Relaxed structures from a DFT study of a Si dangling bond (backed by two O and one Si) near the interface of SiO2 on Si(001) (model 2)

They can include metastable forms and reference structures, such as a clean host or a free molecule. Learned potentials proposed many of the starting structures, and made any amorphous part.

A reaction's end (H8NO84Si167, net moment 1 μB), relaxed in r2SCAN:
260
Lattice="12.1738 0 0 0 12.1738 0 0.0833 -0.0539 29.9199" pbc="T T T"
H 12.136 8.183 0.05
Si 9.074 6.944 0.195
Si 7.027 10.742 0.551
Si 4.118 5.255 0.659
O 7.86 7.927 0.662
Si 0.932 0.407 0.826
O 8.62 5.567 0.916
O 3.895 6.81 1.046
H 3.53 1.235 1.131
Si 10.072 3.005 1.108
Si 11.173 7.753 1.08
O 2.054 11.427 1.132
Si 4.915 1.764 1.222
Si 0.033 4.092 1.219
Si 10.911 11.641 1.268
Si 7.327 8.835 1.941
O 3.005 9.107 1.874
Si 6.156 0.059 2.214
Si 8.746 4.595 2.231
Si 1.145 2.335 2.301
Si 4.749 3.767 2.364
Si 3.558 7.656 2.403
Si 2.526 10.569 2.444
Si 9.933 1.148 2.496
Si 12.069 6.069 2.453
Si 11.005 9.649 2.462
Si 6.752 4.277 3.53
Si 5.601 8.001 3.504
Si 7.938 0.663 3.639
Si 9.044 9.187 3.618
Si 4.364 11.501 3.611
Si 2.972 3.011 3.676
Si 1.812 6.681 3.69
Si 10.289 5.465 3.816
Si 0.651 10.227 3.817
Si 11.662 1.816 3.881
Si 6.146 6.129 4.892
Si 3.696 1.17 4.971
Si 7.324 2.483 4.989
Si 2.408 4.846 5.042
Si 9.656 7.353 5.041
Si 4.957 9.719 5.01
Si 8.508 10.994 5.015
Si 0.069 12.108 5.126
Si 10.987 3.663 5.156
Si 1.244 8.437 5.154
Si 5.504 1.834 6.349
Si 4.309 5.483 6.301
Si 1.917 0.568 6.412
Si 9.128 3.039 6.424
Si 7.873 6.706 6.399
Si 11.524 7.899 6.418
Si 3.124 9.098 6.394
Si 6.722 10.362 6.402
Si 10.354 11.543 6.398
Si 0.636 4.279 6.479
Si 6.117 0.015 7.735
Si 4.9 3.665 7.712
Si 3.706 7.277 7.735
Si 9.76 1.197 7.757
Si 1.274 2.405 7.761
Si 8.517 4.879 7.761
Si 12.169 6.106 7.801
Si 7.3 8.534 7.764
Si 10.961 9.734 7.773
Si 2.51 10.925 7.766
Si 7.942 0.589 9.107
Si 11.612 1.783 9.107
Si 3.089 3.041 9.112
Si 6.703 4.258 9.123
Si 10.345 5.483 9.131
Si 1.863 6.72 9.106
Si 5.486 7.923 9.129
Si 9.131 9.125 9.117
Si 0.648 10.338 9.102
Si 4.316 11.573 9.119
Si 10.982 3.626 10.426
Si 2.47 4.883 10.448
Si 3.692 1.205 10.489
Si 7.308 2.396 10.458
Si 6.118 6.109 10.478
Si 9.75 7.326 10.483
Si 1.263 8.541 10.488
Si 4.897 9.76 10.494
Si 8.55 10.949 10.484
Si 0.053 12.137 10.5
Si 9.156 3.005 11.76
Si 0.631 4.256 11.772
Si 4.293 5.488 11.821
Si 7.931 6.749 11.849
Si 11.586 7.942 11.824
Si 6.724 10.373 11.846
Si 1.89 0.557 11.876
Si 5.506 1.789 11.867
Si 3.071 9.183 11.868
Si 10.392 11.512 11.853
Si 9.758 1.192 13.135
Si 1.282 2.445 13.12
Si 8.521 4.84 13.073
Si 12.151 6.077 13.11
Si 4.926 3.657 13.173
Si 3.702 7.336 13.155
Si 7.37 8.611 13.234
Si 11.024 9.719 13.29
Si 6.063 12.126 13.272
Si 2.469 10.933 13.362
Si 11.626 1.81 14.418
Si 10.29 5.458 14.436
Si 1.811 6.726 14.394
Si 7.934 0.619 14.512
Si 3.108 3.023 14.494
Si 6.766 4.278 14.515
Si 5.533 7.952 14.53
Si 9.195 9.173 14.674
Si 0.622 10.33 14.764
Si 4.308 11.475 14.783
Si 10.988 3.624 15.729
Si 2.558 4.955 15.693
Si 6.364 6.19 15.819
Si 7.431 2.478 15.854
Si 9.408 7.12 15.873
Si 8.755 11.156 15.945
Si 12.21 0.16 15.978
Si 3.711 1.273 15.961
Si 1.122 8.317 15.998
Si 4.799 9.493 16.166
O 7.878 6.651 16.428
Si 0.614 4.459 16.934
Si 4.245 5.95 17.059
H 7.66 10.419 17.062
Si 10.208 0.353 17.233
Si 5.614 1.937 17.2
Si 9.392 2.66 17.17
Si 11.455 7.249 17.163
Si 1.835 0.875 17.316
Si 3.164 8.128 17.296
O 12.131 5.822 17.604
Si 6.419 9.667 17.899
O 6.146 0.676 18.077
O 5.317 3.186 18.214
H 2.152 11.906 18.212
Si 1.411 2.926 18.477
O 9.172 3.465 18.616
O 11.246 7.971 18.598
Si 4.24 4.289 18.733
O 2.958 8.439 18.901
O 2.837 3.522 19.011
O 9.89 10.142 19.11
Si 5.944 11.588 19.067
Si 10.469 11.633 19.372
O 6.223 6.881 19.609
O 8.756 7.865 19.569
Si 10.181 8.635 19.588
O 0.406 2.813 19.75
Si 7.155 8.221 19.653
O 4.434 11.658 19.657
O 12.018 11.634 19.899
Si 8.876 3.257 20.201
O 4.704 4.828 20.184
O 6.987 11.735 20.307
O 7.871 2.005 20.36
Si 2.92 8.321 20.513
O 9.591 0.055 20.602
Si 5.267 6.225 20.756
O 2.246 0.057 20.877
Si 8.085 0.528 20.977
O 10.258 2.916 20.965
O 8.175 4.508 20.968
O 1.415 7.985 20.997
O 10.938 8.714 21.012
Si 3.597 11.342 20.993
O 4.018 7.236 21.051
O 3.308 9.761 21.126
Si 11.843 2.731 21.179
N 6.928 8.888 21.204
Si 0.671 12.09 21.226
H 6.02 9.188 21.529
H 7.643 9.459 21.625
Si 12.156 7.936 21.749
O 12.225 1.291 21.806
O 11.692 6.391 21.793
O 6.146 5.817 22.058
O 0.139 3.864 22.214
Si 7.297 4.706 22.334
O 4.501 11.71 22.274
H 7.944 0.489 22.436
O 0.62 10.957 22.352
O 6.66 3.269 22.765
Si 11.995 5.276 22.912
O 12.237 8.61 23.231
O 8.21 5.188 23.589
Si 12.183 10.185 23.614
O 1.124 5.772 23.708
Si 4.547 0 23.814
O 4.923 1.561 23.812
O 10.673 10.736 23.82
O 10.788 5.239 23.968
Si 6.11 2.59 24.131
O 3.089 11.9 24.457
Si 9.404 4.755 24.6
O 9.504 3.14 24.723
O 5.663 11.383 24.657
O 8.168 10.643 24.77
O 7.291 1.794 24.918
O 0.924 10.463 24.928
O 3.218 5.195 24.996
O 5.574 6.364 24.96
O 6.294 8.878 24.962
O 5.505 3.761 25.051
Si 9.69 11.08 25.056
Si 1.635 5.392 25.178
O 9.648 0.517 25.279
Si 6.697 10.386 25.369
Si 8.814 1.893 25.478
Si 4.727 5.091 25.485
Si 2.354 10.952 25.531
O 0.954 3.97 25.609
Si 6.033 7.596 25.892
O 3.295 9.688 25.903
O 9.209 5.444 26.058
O 1.278 6.617 26.185
O 10.257 10.145 26.245
O 2.913 2.444 26.511
O 7.382 7.237 26.706
O 0.448 1.546 26.812
Si 1.38 2.897 26.754
O 2.135 11.73 26.927
O 4.859 7.902 26.962
O 6.662 10.523 26.999
O 8.789 2.244 27.051
H 3.62 2.611 27.144
O 4.713 5.137 27.103
Si 8.279 6.013 27.257
Si 3.722 8.983 27.309
O 12.01 8.495 27.493
Si 1.081 7.418 27.583
Si 11.108 9.859 27.58
Si 0.877 0.224 27.682
O 7.298 4.805 27.735
O 11.971 11.208 27.843
O 2.416 8.276 27.945
O 5.437 2.901 28.066
O 1.181 3.669 28.144
Si 5.766 4.496 28.134
O 5.502 0.284 28.276
O 4.404 10.049 28.336
Si 5.824 10.857 28.377
O 9.275 0.143 28.506
O 9.149 6.581 28.507
Si 8.88 1.714 28.557
O 0.898 6.256 28.716
O 9.999 9.772 28.784
Si 5.863 1.669 29.044
O 1.24 0.746 29.173
O 7.456 1.817 29.31
Si 1.314 4.775 29.293
O 9.886 2.634 29.421
O 5.494 5.117 29.592
Si 9.388 11.087 29.598
O 2.882 4.738 29.758

A reaction's end (H8NO84Si167, net moment 1 μB), relaxed in r2SCAN:
260
Lattice="12.1738 0 0 0 12.1738 0 0.0833 -0.0539 29.9199" pbc="T T T"
H 12.117 8.177 0.061
Si 9.071 6.95 0.223
Si 7.035 10.75 0.557
Si 4.111 5.247 0.68
O 7.853 7.934 0.67
Si 0.937 0.412 0.834
O 8.603 5.569 0.927
H 3.528 1.234 1.106
Si 10.069 3.012 1.103
O 3.862 6.798 1.066
Si 11.166 7.755 1.106
O 2.046 11.423 1.15
Si 4.913 1.76 1.225
Si 0.03 4.1 1.233
Si 10.913 11.645 1.27
O 2.987 9.1 1.889
Si 7.319 8.839 1.955
Si 6.146 0.055 2.226
Si 8.737 4.591 2.24
Si 1.138 2.336 2.312
Si 4.739 3.756 2.38
Si 3.542 7.651 2.425
Si 9.922 1.152 2.491
Si 12.059 6.069 2.478
Si 10.994 9.656 2.476
Si 2.514 10.563 2.464
Si 6.742 4.272 3.544
Si 5.589 8 3.517
Si 7.931 0.661 3.647
Si 9.033 9.187 3.633
Si 4.351 11.496 3.628
Si 2.962 3.003 3.695
Si 1.8 6.676 3.719
Si 10.273 5.459 3.831
Si 0.638 10.222 3.84
Si 11.648 1.812 3.887
Si 6.129 6.124 4.905
Si 3.679 1.162 4.991
Si 7.308 2.478 5.001
Si 4.939 9.712 5.027
Si 8.492 10.993 5.029
Si 2.394 4.837 5.066
Si 9.641 7.348 5.058
Si 0.05 12.105 5.144
Si 10.97 3.656 5.171
Si 1.222 8.43 5.184
Si 4.293 5.478 6.323
Si 1.895 0.561 6.434
Si 5.489 1.828 6.365
Si 9.112 3.03 6.44
Si 7.857 6.699 6.415
Si 11.502 7.884 6.45
Si 3.105 9.093 6.418
Si 6.705 10.358 6.417
Si 10.335 11.537 6.418
Si 0.618 4.267 6.5
Si 4.882 3.658 7.734
Si 6.097 0.008 7.755
Si 9.738 1.191 7.779
Si 1.251 2.395 7.787
Si 8.502 4.869 7.78
Si 12.144 6.086 7.833
Si 3.68 7.268 7.761
Si 7.279 8.528 7.78
Si 10.938 9.725 7.795
Si 2.484 10.917 7.79
Si 7.921 0.578 9.13
Si 11.585 1.774 9.136
Si 3.07 3.034 9.134
Si 6.689 4.245 9.144
Si 1.835 6.71 9.138
Si 5.466 7.914 9.148
Si 9.108 9.116 9.138
Si 0.621 10.328 9.129
Si 4.294 11.567 9.138
Si 10.32 5.456 9.171
Si 3.67 1.199 10.51
Si 7.288 2.384 10.483
Si 10.944 3.596 10.483
Si 2.445 4.869 10.476
Si 6.098 6.096 10.492
Si 9.726 7.313 10.505
Si 1.225 8.533 10.522
Si 4.872 9.751 10.507
Si 8.526 10.94 10.507
Si 12.195 12.128 10.528
Si 9.116 2.955 11.831
Si 0.602 4.246 11.808
Si 4.276 5.477 11.836
Si 1.862 0.554 11.89
Si 5.485 1.788 11.889
Si 7.911 6.726 11.867
Si 11.544 7.935 11.869
Si 3.044 9.179 11.879
Si 6.698 10.358 11.863
Si 10.361 11.498 11.884
Si 8.5 4.82 13.107
Si 12.114 6.067 13.146
Si 9.712 1.129 13.225
Si 1.255 2.431 13.15
Si 4.906 3.658 13.201
Si 3.689 7.329 13.16
Si 7.351 8.594 13.244
Si 10.978 9.713 13.338
Si 6.038 12.117 13.285
Si 2.433 10.934 13.362
Si 1.799 6.727 14.393
Si 11.6 1.792 14.46
Si 3.082 3.029 14.519
Si 6.74 4.277 14.549
Si 10.26 5.432 14.483
Si 5.52 7.933 14.533
Si 7.872 0.513 14.622
Si 9.148 9.135 14.726
Si 0.601 10.333 14.776
Si 4.271 11.487 14.77
Si 2.515 4.962 15.71
Si 10.955 3.598 15.781
Si 7.4 2.448 15.861
Si 6.343 6.193 15.856
Si 9.396 7.096 15.91
Si 12.152 0.132 16.018
Si 3.667 1.268 15.977
Si 1.161 8.339 15.985
Si 4.854 9.545 16.131
Si 8.514 10.968 16.168
O 7.849 6.671 16.514
Si 0.577 4.487 16.962
Si 4.207 6.006 17.035
Si 11.476 7.288 17.121
Si 5.566 1.986 17.194
Si 9.35 2.604 17.187
Si 10.106 0.275 17.257
Si 1.788 0.9 17.349
Si 3.208 8.198 17.285
O 12.112 5.862 17.634
Si 6.746 9.955 17.563
O 5.289 3.295 18.125
O 6.077 0.849 18.25
H 2.145 11.958 18.263
Si 1.422 2.984 18.503
O 11.3 8.112 18.52
O 9.162 3.4 18.649
Si 4.227 4.37 18.7
O 2.999 8.522 18.902
Si 6.036 11.627 19.021
O 2.848 3.588 19.053
Si 7.266 8.288 19.274
O 9.844 10.175 19.272
Si 10.483 11.665 19.414
O 6.263 7.032 19.482
O 8.816 7.859 19.536
Si 10.249 8.656 19.58
O 4.554 11.403 19.648
O 0.439 2.878 19.796
O 12.049 11.644 19.89
O 4.824 4.88 20.132
Si 8.912 3.243 20.237
O 7.08 11.709 20.301
O 7.871 2.025 20.478
Si 2.952 8.329 20.499
Si 5.361 6.294 20.647
O 9.651 0.119 20.67
O 2.321 0.02 20.823
Si 8.134 0.541 21.034
O 10.293 2.894 21
O 8.248 4.53 20.975
O 4.12 7.288 20.993
O 1.468 7.921 20.984
O 10.987 8.648 21.007
N 6.933 9.074 20.994
H 7.209 10.066 21.017
Si 3.657 11.289 20.985
Si 11.883 2.73 21.215
O 3.316 9.729 21.216
Si 0.741 12.083 21.198
H 5.946 9.053 21.259
H 7.438 8.555 21.714
O 0.142 1.283 21.798
O 11.737 6.355 21.806
Si 12.214 7.894 21.753
O 6.317 6 21.934
O 4.572 11.719 22.241
O 0.143 3.83 22.3
Si 7.356 4.789 22.316
O 0.675 10.943 22.317
H 7.938 0.419 22.482
O 6.611 3.415 22.76
Si 12.029 5.266 22.955
O 0.118 8.607 23.215
O 8.26 5.251 23.582
Si 12.232 10.189 23.589
O 1.167 5.78 23.721
Si 4.602 0.019 23.786
O 4.973 1.583 23.757
O 10.717 10.737 23.794
O 10.825 5.29 24.015
Si 6.125 2.645 24.109
O 3.144 11.921 24.429
Si 9.434 4.792 24.621
O 5.721 11.395 24.619
O 9.536 3.176 24.716
O 7.333 1.842 24.843
O 8.212 10.637 24.752
O 6.339 8.879 24.936
O 0.971 10.489 24.895
O 3.249 5.225 25.017
O 5.617 6.36 24.956
Si 9.733 11.094 25.033
O 5.504 3.755 25.089
O 9.669 0.536 25.226
Si 1.664 5.405 25.199
Si 6.737 10.393 25.358
Si 8.841 1.915 25.451
Si 4.753 5.105 25.512
Si 2.394 10.983 25.51
O 0.985 3.978 25.61
Si 6.061 7.606 25.887
O 3.331 9.718 25.882
O 9.211 5.46 26.078
O 1.289 6.627 26.198
O 10.304 10.174 26.227
O 2.932 2.484 26.556
O 7.398 7.254 26.717
O 0.468 1.559 26.819
Si 1.39 2.917 26.777
O 4.872 7.922 26.93
O 2.163 11.761 26.901
O 8.792 2.235 27.027
O 6.683 10.532 26.98
O 4.743 5.173 27.125
H 3.629 2.633 27.205
Si 8.289 6.029 27.286
Si 3.743 9.009 27.293
O 12.026 8.507 27.494
Si 1.1 7.435 27.595
Si 11.13 9.876 27.579
Si 0.907 0.236 27.685
O 7.31 4.819 27.76
O 12.008 11.215 27.839
O 2.436 8.305 27.926
O 5.437 2.922 28.083
O 1.144 3.7 28.15
Si 5.777 4.513 28.166
O 5.532 0.301 28.256
O 4.43 10.067 28.319
Si 5.851 10.873 28.372
O 9.281 0.151 28.498
Si 8.889 1.724 28.547
O 9.16 6.596 28.528
O 0.932 6.282 28.734
O 10.007 9.79 28.764
Si 5.873 1.68 29.05
O 1.272 0.745 29.178
O 7.467 1.841 29.297
Si 1.318 4.79 29.313
O 9.896 2.646 29.405
O 5.499 5.131 29.621
Si 9.396 11.097 29.597
O 2.894 4.721 29.746

A reaction's end (H8NO84Si167, net moment 1 μB), relaxed in r2SCAN:
260
Lattice="12.1738 0 0 0 12.1738 0 0.0833 -0.0539 29.9199" pbc="T T T"
H 12.117 8.188 0.068
Si 9.063 6.958 0.218
Si 7.02 10.754 0.551
Si 4.103 5.255 0.676
O 7.845 7.94 0.674
Si 0.928 0.414 0.827
O 8.6 5.581 0.934
H 3.521 1.238 1.124
Si 10.056 3.015 1.1
O 3.857 6.806 1.068
Si 11.159 7.763 1.103
Si 4.906 1.767 1.228
Si 0.019 4.105 1.23
O 2.037 11.428 1.153
Si 10.902 11.65 1.269
O 2.979 9.106 1.896
Si 7.309 8.848 1.951
Si 6.139 0.06 2.223
Si 8.728 4.598 2.24
Si 1.127 2.341 2.307
Si 4.731 3.765 2.379
Si 3.534 7.656 2.425
Si 9.914 1.157 2.492
Si 12.048 6.075 2.475
Si 10.986 9.662 2.477
Si 2.506 10.57 2.466
Si 6.733 4.279 3.544
Si 5.58 8.006 3.518
Si 7.923 0.667 3.646
Si 9.025 9.193 3.632
Si 4.346 11.502 3.626
Si 2.951 3.011 3.69
Si 1.79 6.682 3.716
Si 10.266 5.464 3.832
Si 0.629 10.228 3.84
Si 11.641 1.818 3.885
Si 6.122 6.131 4.908
Si 3.671 1.169 4.988
Si 7.302 2.483 5.001
Si 4.931 9.719 5.028
Si 8.485 10.999 5.029
Si 2.385 4.843 5.063
Si 9.631 7.355 5.056
Si 0.042 12.112 5.141
Si 10.965 3.661 5.169
Si 1.215 8.435 5.181
Si 4.284 5.484 6.321
Si 1.888 0.568 6.431
Si 5.481 1.835 6.363
Si 9.106 3.038 6.438
Si 7.849 6.708 6.417
Si 11.494 7.891 6.446
Si 3.096 9.099 6.416
Si 6.697 10.364 6.417
Si 10.328 11.544 6.416
Si 0.611 4.275 6.498
Si 4.876 3.664 7.73
Si 6.089 0.016 7.752
Si 9.732 1.197 7.776
Si 1.244 2.403 7.786
Si 8.494 4.877 7.777
Si 12.135 6.093 7.832
Si 3.673 7.276 7.759
Si 7.273 8.535 7.781
Si 10.931 9.733 7.794
Si 2.477 10.925 7.788
Si 7.914 0.587 9.127
Si 11.579 1.78 9.133
Si 3.062 3.042 9.131
Si 6.682 4.252 9.14
Si 1.826 6.718 9.136
Si 5.458 7.922 9.146
Si 9.102 9.124 9.139
Si 0.615 10.336 9.129
Si 4.287 11.576 9.136
Si 10.311 5.463 9.169
Si 3.663 1.207 10.508
Si 7.281 2.392 10.483
Si 10.935 3.599 10.479
Si 2.437 4.879 10.473
Si 6.094 6.103 10.49
Si 9.72 7.321 10.504
Si 1.219 8.539 10.522
Si 4.865 9.761 10.507
Si 8.52 10.949 10.507
Si 12.19 12.136 10.528
Si 9.109 2.96 11.832
Si 0.594 4.251 11.8
Si 4.27 5.487 11.832
Si 1.857 0.567 11.892
Si 5.478 1.794 11.887
Si 7.904 6.735 11.866
Si 11.537 7.942 11.869
Si 3.039 9.189 11.882
Si 6.69 10.371 11.862
Si 10.357 11.507 11.888
Si 8.493 4.829 13.103
Si 12.117 6.071 13.141
Si 9.703 1.134 13.234
Si 1.242 2.443 13.152
Si 4.894 3.662 13.193
Si 3.687 7.34 13.159
Si 7.345 8.603 13.24
Si 10.97 9.724 13.34
Si 6.03 12.13 13.286
Si 2.43 10.945 13.368
Si 1.798 6.735 14.387
Si 11.594 1.798 14.466
Si 3.069 3.044 14.516
Si 6.735 4.272 14.54
Si 10.263 5.431 14.475
Si 5.515 7.963 14.537
Si 7.864 0.512 14.63
Si 9.127 9.168 14.728
Si 0.592 10.349 14.776
Si 4.268 11.497 14.775
Si 2.529 4.985 15.715
Si 10.967 3.608 15.787
Si 6.346 6.2 15.836
Si 7.396 2.453 15.865
Si 9.396 7.112 15.886
Si 12.138 0.142 16.031
Si 3.653 1.284 15.971
Si 1.157 8.348 15.971
Si 4.869 9.568 16.156
Si 8.471 10.973 16.201
O 7.862 6.652 16.448
Si 0.591 4.503 16.977
Si 4.214 6.027 17.056
Si 11.482 7.307 17.132
Si 5.554 1.991 17.193
Si 9.351 2.619 17.199
Si 10.091 0.275 17.269
Si 3.202 8.224 17.295
Si 1.779 0.91 17.353
O 12.109 5.875 17.635
Si 6.745 9.935 17.631
O 5.298 3.321 18.096
O 6.03 0.837 18.224
H 2.145 11.961 18.253
Si 1.432 2.994 18.519
O 11.333 8.173 18.494
O 9.162 3.428 18.645
Si 4.247 4.382 18.72
O 2.974 8.551 18.893
O 2.867 3.587 19.044
Si 6 11.626 19.039
O 9.832 10.177 19.26
O 8.845 7.803 19.362
Si 7.271 8.315 19.419
Si 10.458 11.66 19.431
O 6.306 6.982 19.461
Si 10.22 8.645 19.547
O 4.502 11.424 19.631
O 0.453 2.902 19.809
O 12.029 11.662 19.885
O 4.844 4.886 20.136
Si 8.909 3.275 20.241
O 7.031 11.786 20.296
O 7.873 2.058 20.469
Si 2.94 8.333 20.498
Si 5.372 6.327 20.636
O 9.624 0.136 20.666
O 2.303 0.031 20.822
O 4.075 7.257 20.949
N 6.912 9.062 20.907
Si 8.105 0.567 21.03
O 10.298 2.925 20.986
O 8.247 4.556 20.986
O 1.446 7.905 20.954
O 10.963 8.626 20.974
Si 3.636 11.28 20.983
H 7.118 10.025 21.103
Si 11.881 2.743 21.223
O 3.238 9.74 21.218
Si 0.728 12.091 21.195
Si 12.194 7.888 21.722
O 0.125 1.291 21.795
O 11.727 6.344 21.797
H 6.904 8.501 21.75
O 6.287 6.004 21.952
O 4.54 11.731 22.238
O 0.141 3.829 22.321
Si 7.335 4.807 22.318
O 0.647 10.955 22.314
H 7.924 0.465 22.481
O 6.6 3.419 22.755
Si 12.016 5.272 22.957
O 0.098 8.605 23.186
H 9.009 8.073 23.286
O 8.236 5.242 23.599
Si 12.213 10.18 23.575
O 1.151 5.788 23.729
Si 4.582 0.022 23.778
O 4.959 1.586 23.76
O 10.704 10.733 23.801
O 10.811 5.296 24.017
Si 6.114 2.648 24.099
O 3.126 11.925 24.432
Si 9.421 4.796 24.621
O 5.696 11.405 24.629
O 9.536 3.18 24.729
O 7.324 1.85 24.84
O 8.193 10.655 24.767
O 0.958 10.469 24.885
O 3.236 5.221 25.026
O 5.605 6.365 24.964
O 6.32 8.887 24.953
Si 9.718 11.097 25.032
O 5.495 3.755 25.089
O 9.664 0.541 25.233
Si 1.652 5.407 25.201
Si 8.83 1.918 25.447
Si 6.716 10.403 25.353
Si 4.745 5.106 25.508
Si 2.377 10.975 25.498
O 0.974 3.981 25.619
Si 6.047 7.612 25.891
O 3.317 9.714 25.884
O 9.206 5.465 26.083
O 1.278 6.625 26.206
O 10.285 10.18 26.235
O 2.912 2.455 26.572
O 7.383 7.257 26.728
O 0.448 1.56 26.825
Si 1.376 2.914 26.779
O 4.859 7.92 26.942
O 2.136 11.748 26.894
O 8.771 2.235 27.028
O 6.664 10.546 26.984
O 4.732 5.17 27.125
H 3.623 2.661 27.189
Si 8.28 6.033 27.283
Si 3.728 9.008 27.292
O 12.011 8.509 27.502
Si 1.087 7.439 27.596
Si 11.115 9.877 27.579
Si 0.892 0.233 27.679
O 7.306 4.823 27.77
O 2.421 8.307 27.934
O 11.988 11.218 27.855
O 5.43 2.927 28.088
O 1.137 3.698 28.156
Si 5.771 4.519 28.163
O 5.505 0.304 28.271
O 4.41 10.067 28.324
Si 5.828 10.876 28.365
O 9.273 0.155 28.504
Si 8.873 1.725 28.543
O 9.152 6.601 28.529
O 0.917 6.287 28.742
O 9.995 9.788 28.772
Si 5.861 1.684 29.051
O 1.264 0.744 29.175
O 7.454 1.832 29.305
Si 1.307 4.795 29.308
O 9.877 2.65 29.408
O 5.489 5.135 29.621
Si 9.384 11.097 29.594
O 2.879 4.728 29.758
